Relaxed structures from a DFT study of these cases, among others:
- the reaction HfBr3* + F* + HBr(g) → HfBr4* + HF(g) at a top Hf atom (originally bonded to 6 F) on HfF4(100)
- the reaction HfBr4* → Hf vacancy + HfBr4(g) at a top Hf atom (originally bonded to 6 F) on HfF4(100)
- the reaction Hf* + 4 F* → Hf vacancy + HfF4(g) at a top Hf atom (originally bonded to 6 F) on HfF4(100)
- the reaction Hf* + 4 F* + 4 HBr(g) → Hf vacancy + HfBr4(g) + 4 HF(g) at a top Hf atom (originally bonded to 6 F) on HfF4(100)
- the etch reaction HfF4(s) + 4 HBr(g) → HfBr4(g) + 4 HF(g) of bulk HfF4 (C2/c)
- the reaction HfBr3* + F* + SiBr4(g) → HfBr4* + SiFBr3(g) at a top Hf atom (originally bonded to 6 F) on HfF4(100)
- the reaction Hf* + 4 F* + 4 SiBr4(g) → Hf vacancy + HfBr4(g) + 4 SiFBr3(g) at a top Hf atom (originally bonded to 6 F) on HfF4(100)
- a top Hf atom (originally bonded to 6 F) carrying 3 Br (the surface has 3 F fewer) on HfF4(100)

They can include metastable forms and reference structures, such as a clean host or a free molecule. Learned potentials proposed many of the starting structures, and made any amorphous part.

A slab (Br4F124Hf32), relaxed in r2SCAN+rVV10 with the first 54 atoms held:
160
Lattice="12.5099 0 0 -3.1301 12.1119 0 0 0 32.5" pbc="T T F"
F 6.862 3.337 6
F -0.847 4.198 6.009
F -0.958 9.393 6
F 3.844 10.254 6.009
F 12.185 1.041 6.611
F 3.534 3.062 6.595
F 4.365 7.097 6.611
F 8.224 9.118 6.595
F 9.27 5.714 6.898
F 1.45 11.769 6.898
F 7.005 0.626 7.086
F -0.815 6.682 7.086
F 9.272 3.13 7.294
F 1.452 9.186 7.294
Hf 7.364 2.529 7.61
Hf 10.753 4.718 7.566
Hf -0.456 8.585 7.61
Hf 2.933 10.774 7.566
F 1.586 2.205 8.095
F 6.276 8.261 8.095
F 4.196 5.037 8.199
F 8.885 11.093 8.199
F 5.468 2.561 8.308
F 10.158 8.617 8.308
F 11.482 2.902 8.389
F 3.661 8.958 8.389
Hf -0.117 1.059 8.47
Hf 3.429 3.119 8.461
Hf 4.573 7.115 8.47
Hf 8.118 9.175 8.461
F 7.421 4.031 8.985
F -0.319 5.206 9.028
F -0.399 10.087 8.985
F 4.371 11.262 9.028
F 1.973 4.347 9.243
F 6.662 10.404 9.243
F 10.512 0.708 9.254
F 3.602 1.217 9.28
F 8.157 1.512 9.276
F 6.129 6.044 9.302
F 2.691 6.764 9.254
F 8.292 7.274 9.28
F 0.337 7.568 9.277
F -1.691 12.1 9.302
F 9.638 5.04 9.384
F 1.818 11.096 9.384
F 0.243 1.979 10.409
F 4.248 3.604 10.396
Hf 7.881 5.522 10.368
Hf 1.084 5.927 10.354
F 4.932 8.034 10.41
F 8.938 9.661 10.396
Hf 0.06 11.578 10.368
Hf 5.774 11.983 10.354
F 6.287 4.592 11.402
F 2.786 5.404 11.415
F -0.68 6.377 11.395
F 0.837 9.944 11.446
F 5.294 10.245 11.44
F -1.531 10.658 11.427
F 7.448 11.443 11.404
F 7.181 0.289 11.452
F 4.663 0.407 11.497
F 2.285 0.93 11.488
F 9.455 1.54 11.494
F 8.681 3.943 11.488
F 0.598 4.216 11.486
F 9.347 6.428 11.536
F 6.968 6.97 11.517
F 1.612 7.541 11.554
F -0.022 0.379 12.288
Hf 0.908 2.26 12.323
F 2.764 3.089 12.32
Hf 4.394 4.434 12.304
Hf 5.601 8.336 12.333
Hf 9.059 10.474 12.309
F 4.69 6.453 12.369
F 7.474 9.121 12.357
F 5.138 2.586 12.717
F 3.605 8.614 12.722
F 9.881 8.609 12.748
F 11.429 2.572 12.777
F 7.531 2.096 13.041
F 2.536 10.805 12.985
Hf 5.939 0.737 13.121
Hf 9.409 2.871 13.143
Hf 10.685 6.751 13.113
F -0.237 8.104 13.145
Hf 1.631 8.939 13.142
F 10.353 4.753 13.165
F -0.071 5.72 13.838
F 9.62 0.935 13.938
F 1.609 1.126 13.918
F 5.723 4.809 13.915
F 5.535 9.727 13.915
F 0.256 10.28 13.938
F -2.192 10.79 13.934
F 7.813 10.97 13.917
F 4.092 0.489 14.024
F 0.982 3.505 14.042
F 3.163 4.807 13.989
F 8.737 6.632 14.039
F 6.342 7.334 14.03
F 8.081 4.217 14.05
F 1.975 7.056 14.116
F 4.309 11.873 14.122
F 6.074 1.725 14.993
F 10.087 3.106 15.09
Hf 1.46 5.218 15.078
Hf 7.167 5.765 15.122
F -1.576 7.291 15.07
F 2.348 9.376 15.065
Hf 6.07 11.342 15.085
Hf -0.707 11.708 15.062
F -1.11 9.815 16.038
F 7.064 9.753 15.987
F 2.82 1.367 16.054
F -0.248 4.364 16.059
F 10.708 0.084 16.189
F 8.359 0.863 16.196
F 6.729 4.092 16.249
F 8.976 5.28 16.188
F -2.363 12.084 16.207
Br 4.482 6.247 16.277
F 0.729 6.694 16.28
F 4.567 10.515 16.294
F 0.881 11.282 16.284
F 2.229 3.956 16.52
F 7.403 7.201 16.547
Hf 6.877 2.123 16.934
F 9.585 8.271 16.922
F 6.089 0.213 17.011
Hf 10.448 4.099 17.007
Hf -0.838 7.998 16.981
Hf 2.563 10.303 17.034
F 4.855 2.715 17.196
F 0.963 8.96 17.227
F 11.325 2.207 17.259
F 8.708 3.014 17.33
F -1.486 6.085 17.403
F 3.521 8.655 17.656
Hf 11.909 0.297 17.845
Hf 7.882 8.987 17.789
Hf 2.98 2.343 17.895
F 9.475 10.486 18.018
F 1.111 1.483 18.171
F 5.973 8.468 18.202
F 7.208 10.899 18.271
F 3.655 0.757 18.641
F 6.83 1.958 18.796
F -1.075 8.358 18.796
F 10.543 4.076 18.877
Hf 4.389 7.242 18.947
F 2.324 10.614 18.858
Br 2.07 6.347 19.224
F 2.885 3.419 19.423
F 8.333 8.257 19.448
Br 5.933 5.357 19.488
F 11.531 0.709 19.625
Br 4.477 8.609 20.985

A slab (Br4F124Hf32), relaxed in r2SCAN+rVV10 with the first 54 atoms held:
160
Lattice="12.5099 0 0 -3.1301 12.1119 0 0 0 32.5" pbc="T T F"
F 6.862 3.337 6
F -0.847 4.198 6.009
F -0.958 9.393 6
F 3.844 10.254 6.009
F 12.185 1.041 6.611
F 3.534 3.062 6.595
F 4.365 7.097 6.611
F 8.224 9.118 6.595
F 9.27 5.714 6.898
F 1.45 11.769 6.898
F 7.005 0.626 7.086
F -0.815 6.682 7.086
F 9.272 3.13 7.294
F 1.452 9.186 7.294
Hf 7.364 2.529 7.61
Hf 10.753 4.718 7.566
Hf -0.456 8.585 7.61
Hf 2.933 10.774 7.566
F 1.586 2.205 8.095
F 6.276 8.261 8.095
F 4.196 5.037 8.199
F 8.885 11.093 8.199
F 5.468 2.561 8.308
F 10.158 8.617 8.308
F 11.482 2.902 8.389
F 3.661 8.958 8.389
Hf -0.117 1.059 8.47
Hf 3.429 3.119 8.461
Hf 4.573 7.115 8.47
Hf 8.118 9.175 8.461
F 7.421 4.031 8.985
F -0.319 5.206 9.028
F -0.399 10.087 8.985
F 4.371 11.262 9.028
F 1.973 4.347 9.243
F 6.662 10.404 9.243
F 10.512 0.708 9.254
F 3.602 1.217 9.28
F 8.157 1.512 9.276
F 6.129 6.044 9.302
F 2.691 6.764 9.254
F 8.292 7.274 9.28
F 0.337 7.568 9.277
F -1.691 12.1 9.302
F 9.638 5.04 9.384
F 1.818 11.096 9.384
F 0.243 1.979 10.409
F 4.248 3.604 10.396
Hf 7.881 5.522 10.368
Hf 1.084 5.927 10.354
F 4.932 8.034 10.41
F 8.938 9.661 10.396
Hf 0.06 11.578 10.368
Hf 5.774 11.983 10.354
F 6.287 4.591 11.402
F 2.786 5.405 11.415
F -0.68 6.38 11.396
F 0.837 9.942 11.443
F 5.295 10.244 11.44
F -1.531 10.659 11.428
F 7.449 11.442 11.403
F 7.18 0.286 11.451
F 4.661 0.406 11.5
F 2.284 0.931 11.486
F 9.456 1.539 11.494
F 8.682 3.944 11.488
F 0.597 4.217 11.486
F 9.348 6.428 11.535
F 6.968 6.97 11.517
F 1.611 7.542 11.555
F -0.022 0.38 12.29
Hf 0.908 2.26 12.323
F 2.763 3.09 12.317
Hf 4.394 4.434 12.304
Hf 5.601 8.335 12.333
Hf 9.058 10.474 12.31
F 4.69 6.452 12.368
F 7.475 9.12 12.359
F 5.136 2.585 12.716
F 3.605 8.612 12.723
F 9.882 8.609 12.749
F 11.429 2.572 12.777
F 7.531 2.097 13.031
F 2.538 10.804 12.982
Hf 5.94 0.738 13.12
Hf 9.409 2.871 13.144
Hf 10.684 6.751 13.114
Hf 1.63 8.94 13.14
F 10.352 4.754 13.167
F -0.236 8.104 13.153
F -0.07 5.718 13.836
F 9.615 0.936 13.94
F 1.615 1.124 13.915
F 5.724 4.809 13.914
F 5.533 9.73 13.914
F 0.255 10.288 13.928
F -2.195 10.791 13.936
F 7.81 10.972 13.915
F 4.103 0.491 14.035
F 0.983 3.503 14.043
F 3.164 4.805 13.989
F 8.733 6.63 14.037
F 6.341 7.336 14.031
F 8.08 4.212 14.055
F 1.977 7.053 14.114
F 4.305 11.875 14.127
F 6.085 1.74 14.989
F 10.089 3.104 15.09
Hf 1.461 5.219 15.076
Hf 7.166 5.765 15.123
F -1.58 7.282 15.072
F 2.339 9.377 15.064
Hf 6.069 11.341 15.087
Hf -0.706 11.707 15.062
F -1.11 9.806 16.029
F 7.063 9.752 15.987
F 2.818 1.367 16.054
F -0.247 4.365 16.059
F 10.712 0.082 16.186
F 8.362 0.86 16.202
F 8.978 5.28 16.188
F -2.361 12.079 16.209
F 6.728 4.098 16.255
Br 4.481 6.25 16.275
F 0.729 6.696 16.278
F 4.564 10.512 16.294
F 0.871 11.277 16.291
F 2.23 3.957 16.52
F 7.403 7.2 16.548
Hf 6.877 2.124 16.932
F 9.584 8.269 16.924
F 6.082 0.214 16.991
Hf 10.449 4.099 17.007
Hf -0.839 7.996 16.982
Hf 2.56 10.304 17.034
F 4.855 2.716 17.195
F 0.962 8.96 17.234
F 11.323 2.205 17.258
F 8.707 3.015 17.33
F -1.484 6.083 17.407
F 3.519 8.656 17.659
Hf 11.91 0.296 17.844
Hf 7.881 8.986 17.789
Hf 2.98 2.344 17.894
F 9.474 10.484 18.017
F 1.11 1.484 18.169
F 5.971 8.468 18.202
F 7.206 10.899 18.269
F 3.655 0.759 18.642
F 6.827 1.944 18.793
F -1.077 8.359 18.796
F 10.547 4.072 18.877
Hf 4.387 7.242 18.948
F 2.333 10.626 18.857
Br 2.067 6.348 19.223
F 2.878 3.419 19.423
F 8.33 8.258 19.449
Br 5.929 5.356 19.488
F 11.536 0.703 19.627
Br 4.477 8.606 20.987

A slab (Br4F124Hf32), relaxed in r2SCAN+rVV10 with the first 54 atoms held:
160
Lattice="12.5099 0 0 -3.1301 12.1119 0 0 0 32.5" pbc="T T F"
F 6.862 3.337 6
F -0.847 4.198 6.009
F -0.958 9.393 6
F 3.844 10.254 6.009
F 12.185 1.041 6.611
F 3.534 3.062 6.595
F 4.365 7.097 6.611
F 8.224 9.118 6.595
F 9.27 5.714 6.898
F 1.45 11.769 6.898
F 7.005 0.626 7.086
F -0.815 6.682 7.086
F 9.272 3.13 7.294
F 1.452 9.186 7.294
Hf 7.364 2.529 7.61
Hf 10.753 4.718 7.566
Hf -0.456 8.585 7.61
Hf 2.933 10.774 7.566
F 1.586 2.205 8.095
F 6.276 8.261 8.095
F 4.196 5.037 8.199
F 8.885 11.093 8.199
F 5.468 2.561 8.308
F 10.158 8.617 8.308
F 11.482 2.902 8.389
F 3.661 8.958 8.389
Hf -0.117 1.059 8.47
Hf 3.429 3.119 8.461
Hf 4.573 7.115 8.47
Hf 8.118 9.175 8.461
F 7.421 4.031 8.985
F -0.319 5.206 9.028
F -0.399 10.087 8.985
F 4.371 11.262 9.028
F 1.973 4.347 9.243
F 6.662 10.404 9.243
F 10.512 0.708 9.254
F 3.602 1.217 9.28
F 8.157 1.512 9.276
F 6.129 6.044 9.302
F 2.691 6.764 9.254
F 8.292 7.274 9.28
F 0.337 7.568 9.277
F -1.691 12.1 9.302
F 9.638 5.04 9.384
F 1.818 11.096 9.384
F 0.243 1.979 10.409
F 4.248 3.604 10.396
Hf 7.881 5.522 10.368
Hf 1.084 5.927 10.354
F 4.932 8.034 10.41
F 8.938 9.661 10.396
Hf 0.06 11.578 10.368
Hf 5.774 11.983 10.354
F 6.294 4.593 11.406
F 2.795 5.407 11.386
F -0.685 6.37 11.383
F 5.294 10.246 11.433
F -1.544 10.667 11.415
F 7.458 11.453 11.418
F 7.183 0.286 11.465
F 4.661 0.392 11.52
F 2.281 0.933 11.472
F 9.447 1.519 11.514
F 8.679 3.925 11.472
F 0.605 4.22 11.483
F 9.348 6.441 11.514
F 6.975 6.981 11.52
F 0.828 9.956 11.468
F 1.621 7.544 11.555
F -0.015 0.395 12.348
Hf 0.914 2.263 12.323
F 2.77 3.088 12.312
Hf 4.39 4.43 12.294
F 4.699 6.45 12.347
Hf 5.602 8.346 12.338
Hf 9.058 10.485 12.326
F 7.471 9.139 12.374
F 5.15 2.573 12.721
F 3.611 8.597 12.748
F 9.863 8.62 12.745
F 11.42 2.579 12.75
F 2.551 10.792 12.998
Hf 5.958 0.721 13.144
F 7.547 2.068 13.084
Hf 9.413 2.865 13.137
F 10.332 4.763 13.133
Hf 10.669 6.764 13.088
F -0.254 8.115 13.087
Hf 1.631 8.936 13.144
F -0.126 5.741 13.839
F 1.722 1.173 13.906
F 5.68 4.803 13.917
F 3.096 4.87 13.906
F 5.552 9.762 13.916
F -2.122 10.798 13.901
F 4.108 0.45 14.044
F 9.66 0.933 14.015
F 0.928 3.521 14.008
F 8.054 4.224 13.996
F 8.726 6.635 14.014
F 6.317 7.327 14.033
F 0.277 10.22 14.024
F 7.855 10.964 13.992
F 1.91 7.083 14.13
F 4.316 11.868 14.186
F 6.041 1.704 15.022
F -1.6 7.373 15.041
F 10.052 3.157 15.061
Hf 1.413 5.234 15.053
Hf 7.165 5.745 15.088
F 2.399 9.355 15.076
Hf -0.674 11.715 15.072
Hf 6.101 11.335 15.177
F 0.694 0.165 15.968
F 6.98 9.65 16.008
F -0.278 4.352 16.058
F 8.944 5.281 16.142
F -1.184 9.942 16.135
F 8.344 0.871 16.243
F 2.904 1.33 16.172
F 6.643 4.08 16.212
Br 4.33 6.253 16.166
F 2.312 3.884 16.274
F 0.684 6.656 16.325
F 0.922 11.252 16.298
F 4.561 10.442 16.365
F 7.331 7.13 16.53
F 7.541 12.004 16.475
F 9.534 8.369 16.946
Hf 6.818 2.104 16.968
Hf 10.401 4.106 16.991
Hf -0.937 8.034 16.971
F 6.099 0.156 17.053
F 11.06 2.146 17.123
Hf 2.572 10.218 17.054
F 0.904 8.929 17.163
F 4.76 2.632 17.286
F 8.615 3.088 17.335
F -1.567 6.109 17.366
Hf 12.227 0.589 17.79
F 3.349 8.474 17.797
Hf 2.774 2.439 17.887
F 0.742 2.546 17.901
Hf 7.741 8.986 17.868
F 9.153 10.649 17.944
F 1.763 0.506 18.255
F 5.858 8.149 18.27
F 6.775 10.466 18.603
F 6.827 1.915 18.827
Hf 4.391 6.867 18.787
F -1.065 8.32 18.81
F 10.607 4.046 18.852
F 2.202 10.586 18.852
Br 2.45 4.983 19.048
Br 6.163 5.224 19.362
F 8.337 8.071 19.397
F 11.618 0.74 19.545
F 3.463 2.017 19.566
Br 3.773 7.869 20.936

A slab (Br4F124Hf32), relaxed in r2SCAN+rVV10 with the first 54 atoms held:
160
Lattice="12.5099 0 0 -3.1301 12.1119 0 0 0 32.5" pbc="T T F"
F 6.862 3.337 6
F -0.847 4.198 6.009
F -0.958 9.393 6
F 3.844 10.254 6.009
F 12.185 1.041 6.611
F 3.534 3.062 6.595
F 4.365 7.097 6.611
F 8.224 9.118 6.595
F 9.27 5.714 6.898
F 1.45 11.769 6.898
F 7.005 0.626 7.086
F -0.815 6.682 7.086
F 9.272 3.13 7.294
F 1.452 9.186 7.294
Hf 7.364 2.529 7.61
Hf 10.753 4.718 7.566
Hf -0.456 8.585 7.61
Hf 2.933 10.774 7.566
F 1.586 2.205 8.095
F 6.276 8.261 8.095
F 4.196 5.037 8.199
F 8.885 11.093 8.199
F 5.468 2.561 8.308
F 10.158 8.617 8.308
F 11.482 2.902 8.389
F 3.661 8.958 8.389
Hf -0.117 1.059 8.47
Hf 3.429 3.119 8.461
Hf 4.573 7.115 8.47
Hf 8.118 9.175 8.461
F 7.421 4.031 8.985
F -0.319 5.206 9.028
F -0.399 10.087 8.985
F 4.371 11.262 9.028
F 1.973 4.347 9.243
F 6.662 10.404 9.243
F 10.512 0.708 9.254
F 3.602 1.217 9.28
F 8.157 1.512 9.276
F 6.129 6.044 9.302
F 2.691 6.764 9.254
F 8.292 7.274 9.28
F 0.337 7.568 9.277
F -1.691 12.1 9.302
F 9.638 5.04 9.384
F 1.818 11.096 9.384
F 0.243 1.979 10.409
F 4.248 3.604 10.396
Hf 7.881 5.522 10.368
Hf 1.084 5.927 10.354
F 4.932 8.034 10.41
F 8.938 9.661 10.396
Hf 0.06 11.578 10.368
Hf 5.774 11.983 10.354
F 6.293 4.592 11.4
F 2.803 5.409 11.386
F -0.704 6.392 11.353
F 0.827 9.938 11.441
F 5.299 10.25 11.45
F -1.537 10.666 11.423
F 7.465 11.458 11.405
F 7.177 0.288 11.459
F 4.641 0.402 11.531
F 2.282 0.937 11.476
F 9.45 1.538 11.494
F 8.684 3.942 11.492
F 0.607 4.215 11.478
F 9.339 6.427 11.537
F 6.972 6.983 11.499
F 1.605 7.529 11.581
F -0.007 0.386 12.344
Hf 0.919 2.252 12.324
F 2.773 3.096 12.328
Hf 4.402 4.437 12.296
Hf 5.604 8.338 12.336
Hf 9.06 10.478 12.323
F 4.704 6.457 12.362
F 7.469 9.137 12.352
F 5.137 2.582 12.72
F 3.603 8.604 12.741
F 11.427 2.568 12.759
F 9.862 8.606 12.763
F 2.536 10.803 12.959
Hf 5.938 0.736 13.142
F 7.533 2.083 13.052
Hf 9.413 2.859 13.143
Hf 10.687 6.75 13.087
F -0.259 8.136 13.123
Hf 1.623 8.96 13.139
F 10.357 4.749 13.175
F -0.035 5.728 13.69
F 9.601 0.909 13.942
F 1.705 1.137 13.934
F 5.725 4.805 13.912
F 3.137 4.913 13.914
F 5.54 9.714 13.939
F -2.153 10.781 13.926
F 7.82 10.964 13.944
F 0.973 3.488 14.01
F 8.085 4.21 14.046
F 6.405 7.321 13.993
F 0.272 10.29 13.968
F 4.128 0.475 14.125
F 8.781 6.625 14.06
F 1.923 7.124 14.178
F 4.277 11.841 14.156
F 6.07 1.741 15
Hf 1.416 5.236 14.997
F 10.086 3.066 15.082
Hf 7.195 5.749 15.123
F -1.491 7.201 15.068
F 2.371 9.418 15.073
Hf 6.054 11.342 15.117
Hf -0.707 11.7 15.116
F -0.28 4.377 15.939
F -1.106 9.755 16.042
F 7.065 9.76 16.023
F -2.448 12.108 16.079
F 8.29 0.823 16.213
F 6.682 4.092 16.248
F 8.991 5.245 16.197
Br 4.59 6.383 16.174
F 10.653 0.067 16.256
F 2.799 1.326 16.264
F 2.42 4.024 16.258
F 0.792 6.603 16.375
F 4.566 10.442 16.358
F 0.846 11.222 16.38
F 7.448 7.23 16.518
F 9.637 8.168 16.934
F 6.052 0.164 17.01
Hf 6.781 2.117 16.968
Hf 10.462 4.028 17.007
Hf -0.81 7.925 16.978
Hf 2.58 10.234 17.065
F 11.412 2.161 17.209
F 0.993 8.877 17.218
F 4.76 2.665 17.274
F 8.673 2.978 17.271
F -1.448 6.006 17.428
F 3.455 8.533 17.819
Hf 7.961 8.975 17.767
Hf 11.95 0.265 17.871
Hf 2.668 2.58 17.899
F 9.531 10.43 17.89
F 0.943 3.342 18.228
F 6.013 8.548 18.225
F 1.356 0.887 18.285
F 7.311 10.869 18.351
F 6.834 1.912 18.825
Hf 4.661 7.083 18.823
F -1.009 8.274 18.802
F 10.449 3.984 18.874
F 2.254 10.612 18.869
Br 2.893 5.242 19.168
Br 6.595 5.572 19.273
F 3.395 2.058 19.539
F 8.393 8.345 19.472
F 11.51 0.806 19.602
Br 4.236 8.176 20.977

A slab (Br4F124Hf32), relaxed in r2SCAN+rVV10 with the first 54 atoms held:
160
Lattice="12.5099 0 0 -3.1301 12.1119 0 0 0 32.5" pbc="T T F"
F 6.862 3.337 6
F -0.847 4.198 6.009
F -0.958 9.393 6
F 3.844 10.254 6.009
F 12.185 1.041 6.611
F 3.534 3.062 6.595
F 4.365 7.097 6.611
F 8.224 9.118 6.595
F 9.27 5.714 6.898
F 1.45 11.769 6.898
F 7.005 0.626 7.086
F -0.815 6.682 7.086
F 9.272 3.13 7.294
F 1.452 9.186 7.294
Hf 7.364 2.529 7.61
Hf 10.753 4.718 7.566
Hf -0.456 8.585 7.61
Hf 2.933 10.774 7.566
F 1.586 2.205 8.095
F 6.276 8.261 8.095
F 4.196 5.037 8.199
F 8.885 11.093 8.199
F 5.468 2.561 8.308
F 10.158 8.617 8.308
F 11.482 2.902 8.389
F 3.661 8.958 8.389
Hf -0.117 1.059 8.47
Hf 3.429 3.119 8.461
Hf 4.573 7.115 8.47
Hf 8.118 9.175 8.461
F 7.421 4.031 8.985
F -0.319 5.206 9.028
F -0.399 10.087 8.985
F 4.371 11.262 9.028
F 1.973 4.347 9.243
F 6.662 10.404 9.243
F 10.512 0.708 9.254
F 3.602 1.217 9.28
F 8.157 1.512 9.276
F 6.129 6.044 9.302
F 2.691 6.764 9.254
F 8.292 7.274 9.28
F 0.337 7.568 9.277
F -1.691 12.1 9.302
F 9.638 5.04 9.384
F 1.818 11.096 9.384
F 0.243 1.979 10.409
F 4.248 3.604 10.396
Hf 7.881 5.522 10.368
Hf 1.084 5.927 10.354
F 4.932 8.034 10.41
F 8.938 9.661 10.396
Hf 0.06 11.578 10.368
Hf 5.774 11.983 10.354
F 7.18 0.293 11.45
F 8.678 3.899 11.444
F 2.79 5.415 11.402
F -0.671 6.356 11.393
F 5.291 10.245 11.44
F -1.544 10.652 11.406
F 7.444 11.442 11.434
F 4.676 0.419 11.496
F 2.282 0.911 11.504
F 9.463 1.516 11.496
F 0.612 4.216 11.47
F 6.295 4.608 11.451
F 9.353 6.414 11.518
F 6.976 6.976 11.538
F 1.619 7.579 11.501
F 0.832 9.976 11.458
F -0.02 0.385 12.343
Hf 0.92 2.279 12.347
F 2.788 3.072 12.302
Hf 4.367 4.433 12.31
Hf 5.593 8.337 12.334
Hf 9.066 10.475 12.312
F 4.696 6.452 12.363
F 7.46 9.131 12.381
F 11.429 2.577 12.736
F 3.604 8.628 12.713
F 9.848 8.604 12.71
F 5.174 2.603 12.753
F -0.276 8.145 13.037
F 2.524 10.805 13.023
Hf 5.939 0.722 13.126
F 7.567 2.044 13.096
Hf 9.439 2.848 13.101
F 10.329 4.753 13.119
Hf 10.703 6.76 13.105
Hf 1.611 8.929 13.117
F 1.652 1.173 13.947
F 8.046 4.202 13.911
F 3.155 4.842 13.942
F -0.179 5.8 13.943
F 5.549 9.714 13.925
F -2.138 10.774 13.893
F 4.064 0.475 14.003
F 9.703 0.921 13.985
F 0.955 3.567 13.985
F 5.644 4.834 14.012
F 8.705 6.636 13.971
F 1.898 7.101 14.012
F 0.272 10.211 14.039
F 7.852 10.918 14.016
F 6.265 7.295 14.093
F 4.357 11.856 14.093
F 6.044 1.636 15.029
F 10.055 3.157 15.039
Hf 7.228 5.686 14.984
F -1.722 7.506 15.027
F 2.403 9.339 15.078
Hf 6.099 11.328 15.107
Hf -0.724 11.72 15.079
Hf 1.508 5.299 15.181
F 0.625 0.04 16.034
F 8.956 5.276 16.092
F 6.888 9.631 16.088
F -1.183 9.945 16.147
F 8.319 0.851 16.183
F 2.825 1.216 16.223
F 6.694 4.094 16.195
F -0.206 4.445 16.167
F 2.91 6.091 16.197
F 0.511 6.876 16.211
F 0.976 11.255 16.22
F 4.518 10.496 16.267
F 2.211 3.722 16.388
F 7.114 7.023 16.537
F 7.449 12.015 16.471
Hf 6.858 2.101 16.94
Hf 2.573 10.224 16.95
Hf 10.463 4.09 16.978
Hf -0.962 8.073 16.979
F 9.419 8.433 16.952
F 6.089 0.147 17.149
F 11.312 2.224 17.079
F 4.856 2.698 17.168
F 8.676 3.04 17.288
F 10.86 6.154 17.349
F 0.894 9.056 17.323
F 3.448 8.418 17.367
Hf 7.586 8.626 17.807
Hf 12.081 0.373 17.888
Hf 2.957 2.46 17.927
F 1.015 1.879 18.151
F 8.1 10.468 18.321
F 5.714 8.832 18.504
F -2.084 11.459 18.523
Br 5.244 5.699 18.664
F 3.612 0.939 18.838
F 6.812 2.026 18.81
F 10.593 4.061 18.842
F -1.201 8.356 18.81
F 2.849 3.714 19.32
F 8.138 7.614 19.281
Hf 3.95 7.739 19.307
F 11.114 0.818 19.436
Br 2.914 10.365 19.524
Br 1.716 6.743 19.642
Br 4.789 8.065 21.599
